Relaxed structures: I-42m Zr3GeO8(101) on P63/mmc BaNiO3(10-10)

2 cells of Zr3GeO8(101) on 2 of BaNiO3(10-10), with [010] along [0001]; the film is strained by −3.1% and −4.9% in the plane and +5.0% along its normal. The learned potential PET-MAD placed the film on the substrate, for up to three pairs of terminations. DFT then relaxed up to 6 Å on each side of the interface, with the rest of the substrate held and the rest of the film rigid, and the same atoms of each slab alone.

The interface (20 Ba, 8 Ge, 20 Ni, 124 O and 24 Zr atoms), relaxed in r2SCAN+rVV10:
196
Lattice="4.7635 0 0 0 11.2311 0 0 0 56" pbc="T T F"
O 3.574 0.001 6.661
Ba 3.57 2.812 6.669
O 3.574 5.616 6.661
Ba 3.57 8.428 6.669
O 1.194 1.274 7.39
O 1.194 4.341 7.391
O 1.194 6.89 7.39
O 1.194 9.957 7.391
Ni 0.009 0.002 8.072
Ni 2.378 0.001 8.073
Ni 0.009 5.617 8.072
Ni 2.378 5.617 8.073
O 3.577 1.259 8.804
O 3.576 4.358 8.803
O 3.577 6.875 8.804
O 3.576 9.973 8.803
O 1.195 0.002 9.54
O 1.195 5.618 9.54
Ba 1.188 2.808 9.78
Ba 1.188 8.423 9.78
Ba 3.573 0 11.377
Ba 3.573 5.616 11.377
O 3.573 2.808 11.556
O 3.573 8.423 11.556
O 1.191 1.559 12.277
O 1.191 4.057 12.277
O 1.191 7.175 12.277
O 1.191 9.672 12.277
Ni 0 2.808 12.998
Ni 2.382 2.808 12.998
Ni 0 8.423 12.998
Ni 2.382 8.423 12.998
O 3.573 1.559 13.719
O 3.573 4.057 13.719
O 3.573 7.175 13.719
O 3.573 9.672 13.719
O 1.191 2.808 14.44
O 1.191 8.423 14.44
Ba 1.191 0 14.619
Ba 1.191 5.616 14.619
Ba 3.573 2.808 16.24
Ba 3.573 8.423 16.24
O 3.573 0 16.419
O 3.573 5.616 16.419
O 1.191 1.249 17.14
O 1.191 4.367 17.14
O 1.191 6.864 17.14
O 1.191 9.982 17.14
Ni 0 0 17.861
Ni 2.382 0 17.861
Ni 0 5.616 17.861
Ni 2.382 5.616 17.861
O 3.573 1.249 18.582
O 3.573 4.367 18.582
O 3.573 6.864 18.582
O 3.573 9.982 18.582
O 1.191 0 19.303
O 1.191 5.616 19.303
Ba 1.191 2.808 19.482
Ba 1.191 8.423 19.482
Ba 3.573 0 21.103
Ba 3.573 5.616 21.103
O 3.573 2.808 21.282
O 3.573 8.423 21.282
O 1.191 1.559 22.003
O 1.191 4.057 22.003
O 1.191 7.175 22.003
O 1.191 9.672 22.003
Ni 0 2.808 22.724
Ni 2.382 2.808 22.724
Ni 0 8.423 22.724
Ni 2.382 8.423 22.724
O 3.573 1.559 23.445
O 3.573 4.057 23.445
O 3.573 7.175 23.445
O 3.573 9.672 23.445
O 1.191 2.808 24.166
O 1.191 8.423 24.166
Ba 1.225 5.618 24.354
Ba 1.185 11.226 24.354
Ba 3.596 2.8 25.955
Ba 3.605 8.435 25.971
O 3.927 5.601 26.22
O 3.422 11.223 26.16
O 1.032 1.234 26.837
O 1.501 4.397 26.914
O 1.501 6.847 26.868
O 1.036 9.98 26.879
Ni 2.238 0.003 27.589
Ni 2.704 5.636 27.628
Ni 4.603 11.225 27.601
Ni 0.317 5.641 27.663
O 3.424 1.264 28.246
O 3.401 9.99 28.256
O 3.859 6.873 28.372
O 3.877 4.449 28.451
Ba 1.145 2.775 29.038
O 1.04 0.017 29.071
O 1.605 5.679 29.071
Ba 1.182 8.386 29.131
Zr 3.091 5.734 30.898
O 4.554 9.541 30.899
O 2.285 3.838 31.008
Zr 0.964 0.029 31.292
O 0.169 6.312 31.279
O 2.702 0.915 31.437
O 2.486 7.666 31.359
O 0.27 1.974 31.622
Ge 3.52 8.879 32.13
Ge 1.258 3.264 32.307
O 2.324 10.021 32.72
O 2.648 5.529 32.905
O 0.196 4.414 33.049
O 0.143 10.957 33.13
Zr 0.897 6.488 33.241
Zr 3.366 0.949 33.356
O 4.565 8.352 33.435
O 2.314 2.807 33.603
O 4.551 2.25 34.442
O 2.071 7.865 34.379
Zr 1.103 9.715 34.632
Zr 3.575 4.16 34.674
O 2.137 0.344 34.837
O 4.524 6.042 34.876
O 2.221 5.484 35.709
O 4.61 11.105 35.738
Zr 1.026 1.717 35.941
Zr 3.341 7.361 35.901
O 0.155 8.583 36.241
O 2.571 2.97 36.267
O 0.066 3.82 36.45
O 2.427 9.441 36.44
Ge 1.119 5.082 37.031
Ge 3.5 10.697 37.031
O 2.439 0.743 37.603
O 0.058 6.358 37.603
O 0.165 1.591 37.782
O 2.547 7.206 37.782
Zr 3.407 2.857 38.137
Zr 1.025 8.472 38.137
O 2.18 4.704 38.381
O 4.562 10.319 38.381
O 4.479 4.269 39.199
O 2.097 9.885 39.199
Zr 1.112 0.516 39.401
Zr 3.494 6.131 39.401
O 2.099 2.377 39.605
O 4.48 7.992 39.605
O 4.564 1.943 40.424
O 2.183 7.559 40.424
Zr 1.027 3.789 40.663
Zr 3.409 9.404 40.663
O 2.546 5.057 41.021
O 0.164 10.673 41.021
O 2.437 0.289 41.199
O 0.056 5.905 41.199
Ge 3.5 1.563 41.772
Ge 1.119 7.179 41.772
O 2.439 2.839 42.344
O 0.058 8.455 42.344
O 0.165 3.688 42.523
O 2.547 9.303 42.523
Zr 3.407 4.954 42.878
Zr 1.025 10.569 42.878
O 4.562 1.185 43.121
O 2.18 6.801 43.121
O 2.113 0.706 43.945
O 4.495 6.322 43.945
Zr 1.128 2.565 44.138
Zr 3.51 8.18 44.138
O 2.103 4.442 44.333
O 4.484 10.058 44.333
O 4.61 3.978 45.186
O 2.228 9.594 45.186
Zr 3.401 0.219 45.442
Zr 1.019 5.835 45.442
O 0.172 1.442 45.836
O 2.554 7.058 45.836
O 2.447 2.248 45.92
O 0.065 7.863 45.92
Ge 3.578 3.438 46.472
Ge 1.196 9.053 46.472
O 2.459 4.724 46.963
O 0.077 10.339 46.963
O 2.602 0.116 47.402
O 0.22 5.731 47.402
Zr 0.99 1.318 47.829
Zr 3.372 6.934 47.829
O 4.563 3.118 47.874
O 2.181 8.733 47.874
Zr 1.355 4.466 48.644
Zr 3.737 10.082 48.644
O 2.033 2.658 48.923
O 4.415 8.274 48.923
O 0.141 0.29 49.333
O 2.523 5.906 49.333

The strained slab of I-42m Zr3GeO8(101) alone (8 Ge, 64 O and 24 Zr atoms), relaxed in r2SCAN+rVV10:
96
Lattice="4.7635 0 0 0 11.2311 0 0 0 32" pbc="T T F"
O 2.142 3.96 6.734
O 4.524 9.575 6.734
O 2.681 0.831 7.292
Zr 3.32 5.539 7.33
O 0.299 6.446 7.292
Zr 0.938 11.155 7.329
O 0.219 1.848 7.558
O 2.601 7.464 7.559
Ge 1.181 3.244 8.004
Ge 3.563 8.859 8.004
O 4.711 4.362 8.645
O 2.33 9.978 8.646
O 2.527 5.364 9.122
O 0.146 10.98 9.122
Zr 3.345 1.016 9.192
Zr 0.963 6.632 9.192
O 2.233 2.831 9.379
O 4.615 8.447 9.379
O 4.519 2.277 10.365
O 2.137 7.893 10.365
Zr 3.535 4.127 10.598
Zr 1.153 9.743 10.598
O 2.18 0.383 10.749
O 4.561 5.998 10.748
O 2.281 5.487 11.716
O 4.663 11.103 11.716
Zr 1.016 1.721 11.867
Zr 3.398 7.336 11.867
O 2.577 2.957 12.187
O 0.195 8.573 12.187
O 0.081 3.826 12.394
O 2.463 9.442 12.395
Ge 1.14 5.084 12.982
Ge 3.522 10.699 12.982
O 2.461 0.745 13.554
O 0.079 6.36 13.554
O 0.186 1.593 13.733
O 2.568 7.208 13.733
Zr 3.429 2.859 14.088
Zr 1.047 8.474 14.088
O 2.202 4.706 14.331
O 4.584 10.321 14.331
O 4.5 4.271 15.15
O 2.118 9.887 15.15
Zr 1.134 0.518 15.352
Zr 3.516 6.133 15.352
O 2.12 2.379 15.556
O 4.502 7.994 15.556
O 4.586 1.945 16.374
O 2.204 7.561 16.374
Zr 1.048 3.791 16.614
Zr 3.43 9.406 16.614
O 2.567 5.059 16.971
O 0.186 10.675 16.971
O 2.459 0.291 17.15
O 0.077 5.907 17.15
Ge 3.522 1.565 17.722
Ge 1.14 7.181 17.722
O 2.461 2.841 18.294
O 0.079 8.457 18.294
O 0.186 3.69 18.474
O 2.568 9.305 18.474
Zr 3.429 4.955 18.829
Zr 1.047 10.571 18.829
O 4.584 1.187 19.072
O 2.202 6.803 19.072
O 2.135 0.708 19.896
O 4.516 6.324 19.896
Zr 1.15 2.567 20.088
Zr 3.532 8.182 20.088
O 2.124 4.444 20.284
O 4.506 10.059 20.284
O 4.632 3.98 21.137
O 2.25 9.596 21.137
Zr 3.423 0.221 21.393
Zr 1.041 5.837 21.393
O 0.193 1.444 21.787
O 2.575 7.06 21.787
O 2.468 2.249 21.871
O 0.087 7.865 21.871
Ge 3.599 3.44 22.422
Ge 1.217 9.055 22.422
O 2.481 4.726 22.914
O 0.099 10.341 22.914
O 2.623 0.118 23.353
O 0.242 5.733 23.353
Zr 1.012 1.32 23.78
O 4.584 3.119 23.825
Zr 3.393 6.936 23.78
O 2.203 8.735 23.825
Zr 1.377 4.468 24.595
Zr 3.759 10.083 24.595
O 2.055 2.66 24.873
O 4.437 8.275 24.873
O 0.163 0.292 25.284
O 2.545 5.908 25.284

The interface (20 Ba, 8 Ge, 20 Ni, 124 O and 24 Zr atoms), relaxed in r2SCAN+rVV10:
196
Lattice="4.7635 0 0 0 11.2311 0 0 0 56" pbc="T T F"
O 3.574 0.001 6.675
Ba 3.57 2.812 6.683
O 3.574 5.616 6.675
Ba 3.57 8.428 6.683
O 1.194 1.274 7.404
O 1.194 4.341 7.405
O 1.194 6.89 7.404
O 1.194 9.957 7.405
Ni 0.009 0.002 8.086
Ni 2.378 0.001 8.087
Ni 0.009 5.617 8.086
Ni 2.378 5.617 8.087
O 3.577 1.259 8.818
O 3.576 4.358 8.817
O 3.577 6.875 8.818
O 3.576 9.973 8.817
O 1.195 0.002 9.554
O 1.195 5.618 9.554
Ba 1.188 2.808 9.794
Ba 1.188 8.423 9.794
Ba 3.573 0 11.391
Ba 3.573 5.616 11.391
O 3.573 2.808 11.57
O 3.573 8.423 11.57
O 1.191 1.559 12.291
O 1.191 4.057 12.291
O 1.191 7.175 12.291
O 1.191 9.672 12.291
Ni 0 2.808 13.012
Ni 2.382 2.808 13.012
Ni 0 8.423 13.012
Ni 2.382 8.423 13.012
O 3.573 1.559 13.733
O 3.573 4.057 13.733
O 3.573 7.175 13.733
O 3.573 9.672 13.733
O 1.191 2.808 14.454
O 1.191 8.423 14.454
Ba 1.191 0 14.633
Ba 1.191 5.616 14.633
Ba 3.573 2.808 16.254
Ba 3.573 8.423 16.254
O 3.573 0 16.433
O 3.573 5.616 16.433
O 1.191 1.249 17.154
O 1.191 4.367 17.154
O 1.191 6.864 17.154
O 1.191 9.982 17.154
Ni 0 0 17.875
Ni 2.382 0 17.875
Ni 0 5.616 17.875
Ni 2.382 5.616 17.875
O 3.573 1.249 18.596
O 3.573 4.367 18.596
O 3.573 6.864 18.596
O 3.573 9.982 18.596
O 1.191 0 19.317
O 1.191 5.616 19.317
Ba 1.191 2.808 19.496
Ba 1.191 8.423 19.496
Ba 3.573 0 21.117
Ba 3.573 5.616 21.117
O 3.573 2.808 21.296
O 3.573 8.423 21.296
O 1.191 1.559 22.017
O 1.191 4.057 22.017
O 1.191 7.175 22.017
O 1.191 9.672 22.017
Ni 0 2.808 22.738
Ni 2.382 2.808 22.738
Ni 0 8.423 22.738
Ni 2.382 8.423 22.738
O 3.573 1.559 23.459
O 3.573 4.057 23.459
O 3.573 7.175 23.459
O 3.573 9.672 23.459
O 1.191 2.808 24.18
O 1.191 8.423 24.18
Ba 1.252 0.015 24.353
Ba 1.163 5.603 24.388
Ba 3.594 8.393 25.948
Ba 3.564 2.833 26.017
O 3.979 0.067 26.197
O 3.261 5.596 26.235
O 1.573 10.04 26.83
O 0.898 6.833 26.909
O 1.567 1.27 26.984
O 0.892 4.351 26.968
Ni 0.379 11.222 27.613
Ni 2.769 11.225 27.628
Ni 2.088 5.596 27.674
Ni 4.455 5.61 27.666
O 3.949 9.937 28.169
O 3.287 4.357 28.33
O 3.278 6.853 28.322
O 3.947 1.15 28.383
Ba 1.265 8.487 29.011
O 0.827 5.655 29.147
O 1.74 11.188 29.195
Ba 1.048 2.731 29.25
O 4.33 9.736 30.836
O 2.104 4.208 30.986
Zr 3.097 0.062 31.136
O 3.9 1.877 31.14
O 1.577 7.572 31.348
Zr 0.835 5.744 31.353
O 1.668 1.477 32.156
O 4.09 7.076 32.261
Zr 2.962 3.199 32.438
Zr 0.443 8.909 32.442
O 2.08 10.132 32.613
O 4.529 4.478 32.672
O 4.282 11.058 33.042
O 1.937 5.48 33.165
Ge 0.651 1.072 33.526
Ge 3.042 6.747 33.619
O 4.355 2.329 34.124
O 1.958 8.004 34.17
O 2.073 3.149 34.325
O 4.43 8.803 34.352
Zr 0.547 4.41 34.645
Zr 2.874 10.047 34.608
O 1.716 0.634 34.851
O 4.107 6.257 34.917
O 3.993 0.158 35.751
O 1.617 5.783 35.775
Zr 3.02 2.028 35.958
Zr 0.636 7.66 35.979
O 4.015 3.89 36.145
O 1.639 9.531 36.161
O 1.695 3.413 36.989
O 4.077 9.029 36.989
Zr 2.921 5.259 37.228
Zr 0.539 10.874 37.228
O 2.058 0.912 37.586
O 4.44 6.527 37.586
O 4.331 1.76 37.764
O 1.95 7.375 37.764
Ge 0.631 3.033 38.337
Ge 3.013 8.649 38.337
O 4.334 4.31 38.909
O 1.952 9.925 38.909
O 2.059 5.158 39.088
O 4.441 10.773 39.088
Zr 2.919 0.808 39.443
Zr 0.538 6.424 39.443
O 1.693 2.655 39.686
O 4.075 8.271 39.686
O 3.991 2.22 40.505
O 1.609 7.836 40.505
Zr 3.007 4.083 40.707
Zr 0.625 9.698 40.707
O 1.611 0.328 40.911
O 3.993 5.944 40.911
O 1.695 5.51 41.729
O 4.077 11.126 41.729
Zr 0.539 1.74 41.969
Zr 2.921 7.356 41.969
O 2.058 3.008 42.326
O 4.44 8.624 42.326
O 4.331 3.857 42.505
O 1.95 9.472 42.505
Ge 0.631 5.13 43.077
Ge 3.013 10.746 43.077
O 1.952 0.791 43.649
O 4.334 6.406 43.649
O 4.441 1.639 43.828
O 2.059 7.255 43.828
Zr 2.889 2.885 44.175
Zr 0.508 8.501 44.175
O 1.784 4.737 44.331
O 4.165 10.353 44.331
O 4.057 4.225 45.305
O 1.675 9.84 45.305
Zr 0.647 0.485 45.433
Zr 3.029 6.101 45.433
O 1.622 2.331 45.68
O 4.003 7.946 45.68
O 4.115 1.773 46.671
O 1.734 7.389 46.671
Zr 0.45 3.59 46.868
O 2.014 4.86 46.907
Zr 2.832 9.205 46.868
O 4.396 10.476 46.907
O 1.825 0.233 47.405
O 4.207 5.849 47.405
Ge 3.059 1.353 48.04
Ge 0.677 6.968 48.04
O 2.095 2.754 48.475
O 4.477 8.37 48.475
Zr 2.818 4.682 48.693
Zr 0.436 10.298 48.693
O 4.549 3.77 48.782
O 2.167 9.385 48.782
O 4.012 0.63 49.318
O 1.63 6.245 49.318

The strained slab of I-42m Zr3GeO8(101) alone (8 Ge, 64 O and 24 Zr atoms), relaxed in r2SCAN+rVV10:
96
Lattice="4.7635 0 0 0 11.2311 0 0 0 32" pbc="T T F"
O 2.041 4.299 6.74
O 4.423 9.915 6.741
O 3.925 1.929 7.15
O 1.544 7.545 7.149
Zr 3.243 0.123 7.41
Zr 0.861 5.739 7.41
O 1.687 1.476 8.184
Zr 2.883 3.268 8.23
O 4.069 7.092 8.184
Zr 0.502 8.883 8.23
O 4.493 4.478 8.662
O 2.111 10.094 8.662
O 1.958 5.49 9.103
O 4.34 11.106 9.104
Ge 0.708 1.148 9.588
Ge 3.09 6.764 9.588
O 4.352 2.348 10.145
O 1.97 7.963 10.145
O 2.071 3.146 10.222
O 4.452 8.762 10.222
Zr 0.537 4.372 10.619
Zr 2.919 9.987 10.619
O 1.744 0.612 10.876
O 4.125 6.228 10.876
O 4.006 0.147 11.729
O 1.624 5.763 11.729
Zr 3.031 2.025 11.922
Zr 0.649 7.64 11.922
O 4.019 3.887 12.124
O 1.637 9.502 12.124
O 1.701 3.405 12.945
O 4.082 9.021 12.945
Zr 2.927 5.251 13.185
Zr 0.545 10.867 13.185
O 2.064 0.904 13.542
O 4.445 6.519 13.542
O 4.337 1.752 13.721
O 1.955 7.367 13.721
Ge 0.636 3.026 14.293
Ge 3.018 8.641 14.293
O 4.339 4.302 14.865
O 1.957 9.918 14.865
O 2.065 5.15 15.045
O 4.446 10.766 15.045
Zr 2.925 0.8 15.4
Zr 0.543 6.416 15.4
O 1.698 2.648 15.643
O 4.08 8.263 15.643
O 3.997 2.213 16.461
O 1.615 7.828 16.461
Zr 3.012 4.075 16.664
Zr 0.63 9.691 16.664
O 1.617 0.321 16.867
O 3.998 5.936 16.867
O 1.701 5.502 17.686
O 4.082 11.118 17.686
Zr 0.545 1.732 17.925
Zr 2.927 7.348 17.925
O 2.064 3.001 18.283
O 4.445 8.616 18.283
O 4.337 3.849 18.461
O 1.955 9.464 18.461
Ge 0.636 5.122 19.034
Ge 3.018 10.738 19.034
O 1.957 0.783 19.606
O 4.339 6.399 19.606
O 4.446 1.631 19.785
O 2.065 7.247 19.785
Zr 2.895 2.878 20.132
Zr 0.513 8.493 20.132
O 1.789 4.73 20.287
O 4.171 10.345 20.287
O 4.062 4.217 21.262
O 1.681 9.832 21.262
Zr 0.652 0.477 21.389
Zr 3.034 6.093 21.389
O 1.627 2.323 21.637
O 4.009 7.939 21.637
O 4.121 1.766 22.628
O 1.739 7.381 22.628
Zr 0.455 3.582 22.825
Zr 2.837 9.197 22.825
O 2.02 4.853 22.864
O 4.402 10.468 22.864
O 1.83 0.226 23.362
O 4.212 5.841 23.362
Ge 3.065 1.345 23.996
Ge 0.683 6.961 23.996
O 2.1 2.746 24.432
O 4.482 8.362 24.432
Zr 2.824 4.675 24.65
Zr 0.442 10.29 24.65
O 4.555 3.762 24.739
O 2.173 9.378 24.739
O 4.017 0.622 25.274
O 1.635 6.238 25.274

The interface (20 Ba, 8 Ge, 20 Ni, 124 O and 24 Zr atoms), relaxed in r2SCAN+rVV10:
196
Lattice="4.7635 0 0 0 11.2311 0 0 0 56" pbc="T T F"
O 3.574 0.001 6.529
Ba 3.57 2.812 6.537
O 3.574 5.616 6.529
Ba 3.57 8.428 6.537
O 1.194 1.274 7.258
O 1.194 4.341 7.259
O 1.194 6.89 7.258
O 1.194 9.957 7.259
Ni 0.009 0.002 7.94
Ni 2.378 0.001 7.941
Ni 0.009 5.617 7.94
Ni 2.378 5.617 7.941
O 3.577 1.259 8.671
O 3.576 4.358 8.671
O 3.577 6.875 8.671
O 3.576 9.973 8.671
O 1.195 0.002 9.408
O 1.195 5.618 9.408
Ba 1.188 2.808 9.648
Ba 1.188 8.423 9.648
Ba 3.573 0 11.245
Ba 3.573 5.616 11.245
O 3.573 2.808 11.424
O 3.573 8.423 11.424
O 1.191 1.559 12.145
O 1.191 4.057 12.145
O 1.191 7.175 12.145
O 1.191 9.672 12.145
Ni 0 2.808 12.866
Ni 2.382 2.808 12.866
Ni 0 8.423 12.866
Ni 2.382 8.423 12.866
O 3.573 1.559 13.587
O 3.573 4.057 13.587
O 3.573 7.175 13.587
O 3.573 9.672 13.587
O 1.191 2.808 14.308
O 1.191 8.423 14.308
Ba 1.191 0 14.487
Ba 1.191 5.616 14.487
Ba 3.573 2.808 16.108
Ba 3.573 8.423 16.108
O 3.573 0 16.287
O 3.573 5.616 16.287
O 1.191 1.249 17.008
O 1.191 4.367 17.008
O 1.191 6.864 17.008
O 1.191 9.982 17.008
Ni 0 0 17.729
Ni 2.382 0 17.729
Ni 0 5.616 17.729
Ni 2.382 5.616 17.729
O 3.573 1.249 18.45
O 3.573 4.367 18.45
O 3.573 6.864 18.45
O 3.573 9.982 18.45
O 1.191 0 19.171
O 1.191 5.616 19.171
Ba 1.191 2.808 19.35
Ba 1.191 8.423 19.35
Ba 3.573 0 20.971
Ba 3.573 5.616 20.971
O 3.573 2.808 21.15
O 3.573 8.423 21.15
O 1.191 1.559 21.871
O 1.191 4.057 21.871
O 1.191 7.175 21.871
O 1.191 9.672 21.871
Ni 0 2.808 22.592
Ni 2.382 2.808 22.592
Ni 0 8.423 22.592
Ni 2.382 8.423 22.592
O 3.573 1.559 23.313
O 3.573 4.057 23.313
O 3.573 7.175 23.313
O 3.573 9.672 23.313
O 1.191 2.808 24.034
O 1.191 8.423 24.034
Ba 1.197 5.633 24.221
Ba 1.188 11.219 24.224
Ba 3.551 2.777 25.813
Ba 3.61 8.442 25.85
O 3.52 11.218 26.001
O 3.857 5.681 26.11
O 1.136 1.217 26.695
O 1.429 4.446 26.717
O 1.137 9.947 26.729
O 1.429 6.882 26.845
Ni 2.336 11.194 27.447
Ni 4.704 11.203 27.444
Ni 2.629 5.623 27.513
Ni 0.25 5.615 27.551
O 3.51 1.226 28.115
O 3.534 9.949 28.078
O 3.775 4.374 28.226
O 3.803 6.773 28.439
Ba 1.074 2.765 28.862
O 1.138 11.19 28.907
O 1.531 5.547 28.968
Ba 1.21 8.37 29.103
Zr 3.452 5.628 30.574
O 2.66 9.718 30.697
O 0.028 4.249 30.831
O 0.347 1.725 31.018
Zr 1.391 11.221 31.149
O 2.261 7.24 31.309
O 4.633 6.933 31.686
O 2.589 1.398 31.944
O 2.338 4.802 32.092
Zr 3.459 8.643 32.24
O 4.649 10.503 32.25
Zr 1.157 3.083 32.279
Zr 1.215 6.324 33.146
O 2.293 10.205 33.26
O 0.104 4.53 33.397
Zr 3.629 0.681 33.521
O 0.4 1.925 33.835
O 2.633 7.591 33.849
O 0.185 8.416 33.922
O 2.671 2.81 34.059
Ge 3.731 4.073 34.649
Ge 1.284 9.607 34.602
O 2.684 5.355 35.145
O 0.262 10.932 35.13
O 0.441 6.238 35.27
O 2.78 0.573 35.364
Zr 1.265 1.819 35.716
Zr 3.638 7.376 35.655
O 2.41 9.274 35.902
O 0.02 3.647 35.982
O 2.332 3.202 36.745
O 4.714 8.818 36.745
Zr 1.348 5.064 36.947
Zr 3.729 10.68 36.947
O 4.716 1.31 37.151
O 2.334 6.926 37.151
O 2.418 0.876 37.97
O 0.036 6.492 37.97
Zr 3.644 2.722 38.209
Zr 1.262 8.337 38.209
O 0.399 3.99 38.567
O 2.781 9.606 38.567
O 2.673 4.838 38.745
O 0.291 10.454 38.745
Ge 1.354 0.496 39.318
Ge 3.736 6.112 39.318
O 0.293 1.773 39.89
O 2.675 7.388 39.89
O 2.782 2.621 40.069
O 0.4 8.236 40.069
Zr 1.26 3.887 40.424
Zr 3.642 9.502 40.424
O 2.416 0.118 40.667
O 0.034 5.734 40.667
O 2.332 5.299 41.486
O 4.714 10.915 41.486
Zr 3.729 1.546 41.688
Zr 1.348 7.161 41.688
O 4.716 3.407 41.892
O 2.334 9.022 41.892
O 2.418 2.973 42.71
O 0.036 8.588 42.71
Zr 3.644 4.819 42.95
Zr 1.262 10.434 42.95
O 2.781 0.471 43.307
O 0.399 6.087 43.307
O 0.291 1.319 43.486
O 2.673 6.935 43.486
Ge 1.369 2.572 44.053
Ge 3.751 8.187 44.053
O 0.363 3.866 44.657
O 2.745 9.481 44.657
O 2.866 4.755 44.919
O 0.485 10.37 44.919
Zr 3.65 0.348 45.166
O 2.589 2.168 45.225
Zr 1.268 5.964 45.166
O 0.207 7.784 45.225
O 0.078 1.665 46.297
O 2.46 7.281 46.297
Zr 3.724 3.472 46.482
Zr 1.343 9.088 46.482
O 0.077 5.359 46.831
O 2.459 10.974 46.831
O 2.667 2.416 47.732
O 0.285 8.032 47.732
O 2.531 5.058 47.985
O 0.149 10.673 47.985
Zr 1.142 1.379 48.105
Zr 3.524 6.995 48.105
Ge 0.868 4.876 48.444
Ge 3.25 10.491 48.444
O 0.251 3.24 48.456
O 2.633 8.856 48.456
O 2.417 0.358 49.464
O 0.035 5.973 49.464

The strained slab of I-42m Zr3GeO8(101) alone (8 Ge, 64 O and 24 Zr atoms), relaxed in r2SCAN+rVV10:
96
Lattice="4.7635 0 0 0 11.2311 0 0 0 32" pbc="T T F"
O 0.247 4.207 6.531
O 2.628 9.823 6.532
O 0.5 1.593 6.705
O 2.882 7.209 6.706
Zr 3.822 5.568 7.246
Zr 1.441 11.183 7.246
Zr 1.122 3.027 7.934
Zr 3.504 8.643 7.936
O 2.656 1.432 7.953
O 0.274 7.047 7.954
O 2.26 4.848 8.29
O 4.642 10.464 8.29
O 4.682 4.556 9.176
O 2.3 10.172 9.177
Zr 3.632 0.673 9.528
Zr 1.25 6.288 9.528
O 0.418 1.923 9.66
O 2.798 7.539 9.661
O 2.656 2.756 10.114
O 0.273 8.373 10.114
Ge 3.697 4.053 10.568
Ge 1.315 9.669 10.568
O 2.671 5.363 11.129
O 0.289 10.979 11.13
O 2.763 0.54 11.37
O 0.381 6.156 11.369
Zr 1.254 1.838 11.633
Zr 3.636 7.454 11.633
O 0.064 3.66 11.857
O 2.445 9.275 11.857
O 2.342 3.202 12.753
O 4.724 8.817 12.753
Zr 1.358 5.064 12.956
Zr 3.74 10.679 12.956
O 4.726 1.309 13.159
O 2.344 6.925 13.159
O 2.428 0.876 13.978
O 0.046 6.491 13.978
Zr 3.654 2.721 14.217
Zr 1.273 8.337 14.217
O 0.409 3.989 14.575
O 2.791 9.605 14.575
O 2.683 4.838 14.753
O 0.301 10.453 14.753
Ge 1.364 0.496 15.326
Ge 3.746 6.111 15.326
O 0.303 1.772 15.898
O 2.685 7.388 15.898
O 2.792 2.62 16.077
O 0.411 8.236 16.077
Zr 1.271 3.886 16.432
Zr 3.653 9.502 16.432
O 2.426 0.118 16.675
O 0.044 5.733 16.675
O 2.342 5.298 17.494
O 4.724 10.914 17.494
Zr 3.74 1.545 17.696
Zr 1.358 7.161 17.696
O 4.726 3.406 17.9
O 2.344 9.022 17.9
O 2.428 2.972 18.718
O 0.046 8.588 18.718
Zr 3.654 4.818 18.958
Zr 1.273 10.433 18.958
O 2.791 0.471 19.315
O 0.409 6.086 19.315
O 0.301 1.319 19.494
O 2.683 6.934 19.494
Ge 1.379 2.571 20.061
Ge 3.761 8.187 20.061
O 0.373 3.865 20.666
O 2.755 9.481 20.666
O 2.877 4.754 20.927
O 0.495 10.37 20.927
Zr 3.661 0.348 21.174
O 2.599 2.168 21.233
Zr 1.279 5.963 21.174
O 0.217 7.783 21.233
O 0.088 1.665 22.305
O 2.47 7.28 22.305
Zr 3.735 3.471 22.49
Zr 1.353 9.087 22.49
O 0.087 5.358 22.84
O 2.469 10.974 22.84
O 2.677 2.416 23.74
O 0.295 8.031 23.74
O 2.542 5.057 23.993
O 0.16 10.672 23.993
Zr 1.153 1.379 24.114
Zr 3.534 6.994 24.114
O 0.262 3.24 24.464
Ge 0.879 4.875 24.452
O 2.643 8.855 24.464
Ge 3.26 10.491 24.452
O 2.427 0.357 25.472
O 0.045 5.973 25.472
